Relaxed surfaces of Au2CuAl (Fm-3m)

Miller indices refer to the conventional cell with roughly a = 6.2 Å. A slab's termination, or an adsorbate's site, needn't be the most stable one. Unless it was free, the lattice is the bulk crystal's, which may come from another functional.

A (110) slab (4 Al, 8 Au and 4 Cu atoms), relaxed in RPBE:
16
Lattice="4.4871 0 0 0 6.3458 0 0 0 20.9507" pbc="T T F"
Au 2.244 1.552 6.967
Au 2.244 4.794 6.967
Al 0 0 7.243
Cu 0 3.173 7.255
Al 2.244 3.173 9.091
Cu 2.244 0 9.225
Au 0 1.564 9.503
Au 0 4.781 9.503
Au 2.244 1.609 11.448
Au 2.244 4.737 11.448
Cu 0 3.173 11.725
Al 0 0 11.86
Cu 2.244 0 13.696
Al 2.244 3.173 13.707
Au 0 1.621 13.984
Au 0 4.725 13.984

A (110) slab with H added as an adsorbate (8 Al, 16 Au, 8 Cu and 1 H atoms), relaxed in RPBE with the first 16 atoms held:
33
Lattice="4.4871 6.3458 0 -4.4871 6.3458 0 0 0 20.9507" pbc="T T F"
Au -2.244 4.794 5.717
Au 2.244 4.794 5.717
Au -2.244 7.898 5.717
Au 2.244 7.898 5.717
Al 0 0 5.993
Cu 0 3.173 6.005
Al 0 6.346 5.993
Cu 0 9.519 6.005
Al -2.244 3.173 7.841
Al 2.244 3.173 7.841
Cu -2.244 6.346 7.975
Cu 2.244 6.346 7.975
Au 0 1.564 8.253
Au 0 4.781 8.253
Au 0 7.91 8.253
Au 0 11.127 8.253
Au 2.235 4.718 10.179
Au -2.22 4.766 10.241
Au -2.22 7.925 10.241
Au 2.235 7.973 10.179
Al 0 0 10.526
Cu 0.004 3.143 10.517
Cu 0.004 9.548 10.517
Al 0.024 6.346 10.618
Cu 2.465 6.346 12.385
Al -2.033 3.128 12.476
Al -2.033 9.563 12.476
Cu -2.027 6.346 12.558
Au 0.22 1.671 12.802
Au 0.211 4.74 12.755
Au 0.211 7.951 12.755
Au 0.22 11.021 12.802
H -3.516 6.346 13.497

A (110) slab with H added as an adsorbate (8 Al, 16 Au, 8 Cu and 1 H atoms), relaxed in RPBE with the first 16 atoms held:
33
Lattice="4.4871 6.3458 0 -4.4871 6.3458 0 0 0 20.9507" pbc="T T F"
Au -2.244 4.794 5.717
Au 2.244 4.794 5.717
Au -2.244 7.898 5.717
Au 2.244 7.898 5.717
Al 0 0 5.993
Cu 0 3.173 6.005
Al 0 6.346 5.993
Cu 0 9.519 6.005
Al -2.244 3.173 7.841
Al 2.244 3.173 7.841
Cu -2.244 6.346 7.975
Cu 2.244 6.346 7.975
Au 0 1.564 8.253
Au 0 4.781 8.253
Au 0 7.91 8.253
Au 0 11.127 8.253
Au 2.244 4.728 10.143
Au 2.244 7.963 10.143
Au -2.244 4.782 10.264
Au -2.244 7.91 10.264
Cu 0 3.173 10.496
Cu 0 9.519 10.496
Al 0.02 6.346 10.615
Al 4.467 6.346 10.615
Al 2.244 3.253 12.429
Cu 2.244 6.346 12.398
Al 2.244 9.439 12.429
Cu -2.244 6.346 12.548
Au -0.015 1.642 12.752
Au 0.015 4.704 12.752
Au 0.015 7.988 12.752
Au -0.015 11.05 12.752
H -2.244 6.346 14.067

A (110) slab with CO added as an adsorbate (8 Al, 16 Au, 1 C, 8 Cu and 1 O atoms), relaxed in RPBE with the first 16 atoms held:
34
Lattice="4.4871 6.3458 0 -4.4871 6.3458 0 0 0 20.9507" pbc="T T F"
Au -2.244 4.794 5.717
Au 2.244 4.794 5.717
Au -2.244 7.898 5.717
Au 2.244 7.898 5.717
Al 0 0 5.993
Cu 0 3.173 6.005
Al 0 6.346 5.993
Cu 0 9.519 6.005
Al -2.244 3.173 7.841
Al 2.244 3.173 7.841
Cu -2.244 6.346 7.975
Cu 2.244 6.346 7.975
Au 0 1.564 8.253
Au 0 4.781 8.253
Au 0 7.91 8.253
Au 0 11.127 8.253
Au 2.237 4.695 10.14
Au 2.237 7.995 10.141
Au -2.228 4.837 10.348
Au -2.228 7.852 10.35
Cu 0.006 3.154 10.441
Cu 0.005 9.536 10.441
Al 0.056 6.344 10.628
Al 4.437 6.345 10.562
Cu 2.222 6.344 12.397
Al 2.271 9.477 12.445
Al -2.214 9.558 12.445
Au -0.052 1.605 12.703
Au 0.083 4.642 12.722
Cu -2.18 6.343 12.728
Au 0.081 8.045 12.719
Au -0.05 11.084 12.703
C -2.208 6.342 14.605
O -2.215 6.334 15.755

A (110) slab with CO added as an adsorbate (8 Al, 16 Au, 1 C, 8 Cu and 1 O atoms), relaxed in RPBE with the first 16 atoms held:
34
Lattice="4.4871 6.3458 0 -4.4871 6.3458 0 0 0 20.9507" pbc="T T F"
Au -2.244 4.794 5.717
Au 2.244 4.794 5.717
Au -2.244 7.898 5.717
Au 2.244 7.898 5.717
Al 0 0 5.993
Cu 0 3.173 6.005
Al 0 6.346 5.993
Cu 0 9.519 6.005
Al -2.244 3.173 7.841
Al 2.244 3.173 7.841
Cu -2.244 6.346 7.975
Cu 2.244 6.346 7.975
Au 0 1.564 8.253
Au 0 4.781 8.253
Au 0 7.91 8.253
Au 0 11.127 8.253
Au -2.243 4.745 10.203
Au 2.243 4.714 10.222
Au -2.243 7.974 10.214
Au 2.244 7.952 10.201
Al -0.002 0.001 10.539
Cu -0.002 3.173 10.51
Al 0.002 6.348 10.539
Cu 0.002 9.519 10.509
Cu 2.247 6.28 12.448
Al -2.24 3.173 12.483
Cu -2.24 6.423 12.451
Al -2.24 9.51 12.476
Au -0.067 1.575 12.706
Au -0.07 4.776 12.701
Au 0.073 7.923 12.706
Au 0.076 11.12 12.701
C 2.245 3.202 14.512
O 2.244 3.214 15.664
